Relaxed crystal structures

Mn2FeO4 (Fd-3m), relaxed in r2SCAN:
{"group": "Fd-3m", "origin": 2, "cell": {"a": 8.429}, "sites": [["Fe", "8a", 0.125, 0.125, 0.125], ["Mn", "16d", 0.5, 0.5, 0.5], ["O", "32e", 0.2569, 0.2569, 0.2569]]}

Mn3Fe3O8 (R-3m), relaxed in r2SCAN:
{"group": "R-3m", "cell": {"a": 5.957, "c": 14.634}, "sites": [["Fe", "6c", 0, 0, 0.128], ["Fe", "3b", 0, 0, 0.5], ["Mn", "9e", 0.5, 0, 0], ["O", "6c", 0, 0, 0.2599], ["O", "18h", 0.1744, 0.8256, 0.0852]]}

Mn2GaO4 (Cm), relaxed in r2SCAN:
{"group": "Cm", "cell": {"a": 10.233, "b": 6.039, "c": 6.081, "beta": 125.97}, "sites": [["Mn", "2a", 0, 0, 0], ["Mn", "2a", 0.3813, 0, 0.6056], ["Mn", "4b", 0.1271, 0.2446, 0.6149], ["Ga", "2a", 0.3774, 0, 0.0987], ["Ga", "2a", 0.7553, 0, 0.2215], ["O", "2a", 0.1295, 0, 0.4103], ["O", "2a", 0.1421, 0, 0.8819], ["O", "2a", 0.6171, 0, 0.3284], ["O", "2a", 0.6338, 0, 0.8352], ["O", "4b", 0.3579, 0.2288, 0.8493], ["O", "4b", 0.3884, 0.2418, 0.3535]]}
